Relaxed point defects in HgInTlTe4 (I-4)

Each is one defect in a periodic cell, named by the atoms that it adds and removes. Nearby atoms may have rearranged, and its site needn't be the most stable one. Unless it was free, the lattice is the bulk crystal's, which may come from another functional.

One interstitial Ag atom (AgHg8In8Te32Tl8), relaxed in r2SCAN+rVV10 with the lattice free:
57
Lattice="-12.5448 -0.0105 -0.0009 -0.0105 -12.538 -0.0008 -12.5544 -12.5478 12.8051" pbc="T T T"
Te -4.722 -11.053 1.54
Te -1.564 -1.556 1.537
Te -8.157 -13.93 1.739
Te -10.689 -11.226 1.738
Te -8.095 -7.639 1.69
Te -1.829 -7.611 1.745
Te -10.738 -4.977 1.69
Te -4.465 -4.997 1.741
Tl -12.434 -9.327 3.113
Tl -6.395 -3.286 3.118
Ag -15.675 -12.57 3.199
Tl -6.368 -9.356 3.243
Tl -12.467 -3.263 3.244
Te -10.782 -13.935 4.65
Te -8.064 -11.219 4.652
Te -17.077 -7.636 4.651
Te -10.72 -7.589 4.71
Te -14.306 -4.989 4.651
Te -8.108 -5.017 4.717
Te -17.226 -14.156 4.817
Te -14.151 -10.991 4.835
Hg -9.442 -15.725 6.437
In -12.518 -12.632 6.421
In -6.324 -12.525 6.418
Hg -9.412 -9.423 6.433
In -12.534 -6.295 6.416
In -6.298 -6.321 6.422
Hg -15.588 -15.815 6.501
Hg -15.81 -9.338 6.509
Te -17.487 -17.122 8.145
Te -20.187 -14.333 8.124
Te -11.198 -10.834 8.127
Te -13.899 -8.041 8.144
Te -11.265 -17.043 8.154
Te -13.848 -14.37 8.162
Te -17.544 -10.795 8.162
Te -20.13 -8.123 8.153
Tl -15.695 -18.847 9.606
Tl -9.429 -18.845 9.596
Tl -15.691 -12.578 9.617
Tl -9.416 -12.574 9.573
Te -20.23 -23.334 11.028
Te -17.447 -20.633 11.041
Te -13.946 -17.065 11.049
Te -11.163 -14.363 11.025
Te -13.91 -23.259 11.053
Te -11.215 -20.669 11.071
Te -20.187 -17.031 11.068
Te -17.484 -14.437 11.052
Hg -18.977 -12.718 12.695
Hg -24.954 -12.457 12.69
In -21.965 -21.99 12.781
In -15.654 -21.911 12.778
Hg -12.576 -18.861 12.771
Hg -18.827 -18.843 12.763
In -15.749 -15.789 12.78
In -21.98 -15.721 12.781
